Relaxed surfaces of Ta7C6B2 (P63/mmc)

Miller indices refer to the conventional cell with roughly a = 3.1 Å, c = 37.7 Å. A slab's termination, or an adsorbate's site, needn't be the most stable one. Unless it was free, the lattice is the bulk crystal's, which may come from another functional.

A (1 0 -1 10) slab (20 B, 60 C and 70 Ta atoms), relaxed in r2SCAN:
150
Lattice="3.1343 0 0 0 46.4922 0 0 0 26.786" pbc="T T F"
C 1.567 14.473 7.538
Ta 0 9.755 7.745
Ta 1.567 12.603 8.244
C 0 7.811 8.347
B 0 27.354 8.62
Ta 0 15.146 8.734
B 1.567 3.956 8.824
B 1.567 26.716 8.814
C 0 30.723 8.793
C 0 33.885 8.839
C 1.567 19.958 8.945
C 0 37.048 8.879
C 0 40.214 8.911
C 1.567 10.406 8.967
Ta 1.567 29.176 8.954
Ta 1.567 32.3 9.013
C 0 43.396 9.02
C 0 0.033 9.139
B 0 3.391 9.147
Ta 1.567 35.466 9.054
Ta 1.567 38.626 9.102
Ta 0 5.798 9.173
Ta 1.567 41.78 9.156
Ta 1.567 44.971 9.246
Ta 0 24.967 9.262
Ta 1.567 1.601 9.404
C 0 13.128 9.617
Ta 1.567 18.075 9.635
C 0 22.879 9.666
Ta 1.567 8.328 9.826
Ta 0 20.774 10.043
C 1.567 15.829 10.25
Ta 0 10.98 10.453
C 1.567 6.281 10.581
B 1.567 25.69 10.813
B 0 2.382 11.039
C 0 18.482 11.031
Ta 1.567 13.724 11.121
Ta 0 27.528 11.066
C 1.567 29.103 11.068
Ta 0 30.675 11.088
C 1.567 32.262 11.113
Ta 0 33.873 11.147
Ta 1.567 23.285 11.199
C 1.567 35.434 11.159
Ta 0 36.995 11.19
C 1.567 38.591 11.197
Ta 0 40.198 11.22
Ta 1.567 4.209 11.276
C 0 8.928 11.307
C 1.567 41.748 11.268
Ta 0 43.274 11.313
C 1.567 44.913 11.309
Ta 0 0.034 11.466
B 0 25.164 11.532
B 1.567 1.861 11.735
Ta 0 16.302 11.743
C 1.567 21.155 11.763
C 1.567 11.589 11.922
Ta 0 6.804 12.049
Ta 1.567 19.106 12.439
C 0 14.246 12.576
C 0 4.746 12.808
Ta 1.567 9.497 12.77
B 0 24.05 12.916
B 1.567 0.779 13.163
C 1.567 16.932 13.245
Ta 1.567 25.925 13.219
Ta 0 21.691 13.33
C 0 27.512 13.272
Ta 1.567 29.097 13.29
C 0 30.666 13.318
Ta 1.567 32.241 13.348
Ta 0 12.153 13.393
C 0 33.819 13.375
Ta 1.567 35.399 13.393
C 0 36.979 13.411
Ta 1.567 38.558 13.438
Ta 0 2.615 13.456
C 1.567 7.374 13.541
C 0 40.132 13.468
Ta 1.567 41.702 13.496
C 0 43.286 13.514
B 1.567 23.527 13.623
Ta 1.567 44.874 13.567
B 0 0.256 13.87
Ta 1.567 14.808 14.016
C 0 19.56 13.978
C 0 10.06 14.21
Ta 1.567 5.2 14.347
Ta 0 17.502 14.737
C 1.567 12.717 14.864
C 1.567 3.151 15.023
Ta 0 8.004 15.043
B 1.567 22.445 15.051
Ta 0 24.272 15.32
B 0 45.634 15.254
C 0 15.378 15.479
Ta 1.567 20.097 15.51
C 1.567 25.886 15.478
Ta 0 27.525 15.473
C 1.567 29.05 15.518
Ta 1.567 1.021 15.587
Ta 0 30.6 15.566
C 1.567 32.207 15.589
Ta 0 33.803 15.596
C 1.567 35.364 15.627
Ta 0 36.925 15.639
Ta 1.567 10.582 15.665
B 0 21.924 15.747
C 1.567 38.536 15.673
Ta 0 40.123 15.698
C 1.567 41.695 15.718
Ta 0 43.27 15.72
C 0 5.824 15.755
B 1.567 45.109 15.973
C 1.567 18.025 16.205
Ta 0 13.326 16.333
C 1.567 8.476 16.536
Ta 0 3.532 16.743
Ta 1.567 15.978 16.96
C 0 1.426 17.12
Ta 1.567 6.231 17.152
C 0 11.178 17.169
Ta 1.567 22.705 17.382
Ta 1.567 25.827 17.54
Ta 0 45.831 17.524
Ta 0 18.508 17.613
B 0 20.914 17.639
C 0 24.273 17.647
Ta 1.567 29.018 17.63
Ta 1.567 32.172 17.684
Ta 1.567 35.332 17.732
C 1.567 4.348 17.841
C 1.567 13.9 17.819
C 0 27.402 17.766
Ta 1.567 38.498 17.773
Ta 1.567 41.622 17.832
C 0 30.585 17.875
C 0 33.75 17.907
C 0 36.913 17.947
B 1.567 20.35 17.962
C 0 40.075 17.993
B 1.567 44.082 17.972
Ta 0 9.16 18.052
B 0 43.444 18.167
C 0 16.495 18.439
Ta 1.567 11.703 18.542
Ta 0 14.551 19.041
C 1.567 9.833 19.248

A (1 0 -1 10) slab (20 B, 60 C and 70 Ta atoms), relaxed in r2SCAN:
150
Lattice="3.1343 0 0 0 46.4922 0 0 0 25.3952" pbc="T T F"
C 1.567 9.283 7.594
C 1.567 18.896 7.612
Ta 0 14.158 7.713
Ta 0 23.795 7.822
B 0 5.515 8.036
B 1.567 28.899 7.991
C 1.567 32.267 8.136
B 0 28.278 8.204
C 1.567 35.431 8.154
C 1.567 38.596 8.172
C 1.567 41.758 8.179
C 1.567 1.587 8.325
Ta 1.567 7.396 8.335
C 0 12.23 8.275
Ta 1.567 17.025 8.304
Ta 0 30.728 8.311
Ta 0 33.849 8.347
C 1.567 44.943 8.256
B 1.567 4.967 8.369
C 0 21.834 8.355
Ta 0 37.01 8.359
Ta 0 40.173 8.379
Ta 0 43.332 8.41
Ta 0 0.026 8.472
Ta 0 3.143 8.581
Ta 1.567 26.544 8.574
Ta 0 10.032 8.704
Ta 0 19.636 8.752
C 1.567 14.758 8.959
C 1.567 24.34 9.098
C 0 7.939 9.713
C 0 17.466 9.7
Ta 1.567 12.613 9.77
Ta 1.567 22.173 9.811
B 1.567 3.947 10.199
B 0 27.248 10.178
C 1.567 10.547 10.423
Ta 1.567 29.084 10.431
C 0 30.666 10.422
Ta 1.567 32.241 10.437
C 0 33.828 10.446
Ta 0 5.775 10.475
Ta 0 15.282 10.465
C 1.567 20.09 10.452
Ta 1.567 35.44 10.464
C 0 36.998 10.464
Ta 1.567 38.555 10.48
C 0 40.156 10.473
Ta 1.567 41.768 10.488
C 0 43.314 10.52
C 0 46.476 10.534
Ta 0 24.833 10.626
Ta 1.567 44.834 10.553
Ta 1.567 1.608 10.667
B 0 3.426 10.891
B 1.567 26.716 10.897
Ta 1.567 8.5 11.141
C 0 13.199 11.232
Ta 1.567 18.012 11.169
C 0 22.719 11.312
C 1.567 6.364 11.925
C 1.567 15.863 11.947
Ta 0 11.08 11.973
Ta 0 20.59 12.018
B 1.567 25.633 12.321
B 0 2.359 12.35
Ta 1.567 4.202 12.573
Ta 0 27.509 12.605
C 1.567 29.09 12.64
C 0 8.974 12.688
Ta 1.567 13.738 12.698
C 0 18.501 12.707
Ta 0 30.681 12.652
C 1.567 32.25 12.662
Ta 0 33.822 12.678
C 1.567 35.402 12.694
Ta 0 36.984 12.698
C 1.567 38.565 12.702
Ta 0 40.146 12.717
C 1.567 41.718 12.733
Ta 0 43.287 12.743
Ta 1.567 23.273 12.822
C 1.567 44.878 12.756
Ta 0 46.459 12.79
B 0 25.117 13.045
B 1.567 1.842 13.074
Ta 0 6.886 13.378
C 1.567 11.613 13.448
Ta 0 16.395 13.422
C 1.567 21.112 13.471
C 0 4.756 14.083
Ta 1.567 9.463 14.226
C 0 14.276 14.163
Ta 1.567 18.975 14.254
B 1.567 0.759 14.498
B 0 24.05 14.504
Ta 1.567 25.867 14.728
Ta 0 2.643 14.769
Ta 1.567 29.134 14.843
C 1.567 7.386 14.943
Ta 0 12.193 14.93
Ta 0 21.701 14.92
C 0 27.492 14.861
C 0 30.653 14.875
Ta 1.567 32.2 14.907
C 0 33.811 14.922
Ta 1.567 35.412 14.916
C 0 36.97 14.931
Ta 1.567 38.528 14.931
C 0 40.14 14.949
C 1.567 16.929 14.972
Ta 1.567 41.726 14.958
C 0 43.302 14.973
Ta 1.567 44.884 14.964
B 0 0.227 15.217
B 1.567 23.529 15.197
Ta 1.567 5.302 15.585
Ta 1.567 14.862 15.625
C 0 10.01 15.695
C 0 19.536 15.682
C 1.567 3.135 16.297
C 1.567 12.717 16.437
Ta 0 7.84 16.643
Ta 0 17.443 16.691
Ta 1.567 0.932 16.821
Ta 0 24.332 16.814
Ta 0 27.45 16.923
C 0 5.642 17.04
B 1.567 22.508 17.026
Ta 0 30.636 16.986
Ta 0 33.794 17.016
Ta 0 36.958 17.036
Ta 0 40.119 17.049
Ta 1.567 10.451 17.091
C 0 15.245 17.12
Ta 1.567 20.08 17.06
C 1.567 25.889 17.07
C 1.567 29.024 17.139
Ta 0 43.24 17.084
C 1.567 32.21 17.216
C 1.567 35.371 17.223
C 1.567 38.537 17.242
B 0 45.689 17.192
C 1.567 41.7 17.259
B 0 21.961 17.359
B 1.567 45.069 17.404
Ta 0 3.68 17.573
Ta 0 13.317 17.682
C 1.567 8.579 17.783
C 1.567 18.192 17.801

A (0001) slab (4 B, 12 C and 14 Ta atoms), relaxed in r2SCAN with the first 22 atoms held:
30
Lattice="3.1343 0 0 -1.5671 2.7144 0 0 0 51.0045" pbc="T T F"
Ta 1.567 0.905 11.74
C 0 0 12.992
Ta 0 1.81 14.292
C 1.567 0.905 15.597
Ta 0 0 16.886
C 0 1.81 18.176
Ta 1.567 0.905 19.481
C 0 0 20.781
Ta 0 1.81 22.033
C 1.567 0.905 23.358
Ta 0 0 24.682
B 1.567 0.905 26.323
B 0 1.81 26.323
Ta 0 0 27.964
C 1.567 0.905 29.288
Ta 0 1.81 30.613
C 0 0 31.864
Ta 1.567 0.905 33.165
C 0 1.81 34.47
Ta 0 0 35.759
C 1.567 0.905 37.049
Ta 0 1.81 38.354
B 0 1.81 7.541
B 1.567 0.905 7.573
Ta 0 0 9.2
C 0 1.81 10.476
C 0 0 39.664
Ta 1.567 0.905 40.987
C 0 1.81 42.297
Ta 0 0 43.441
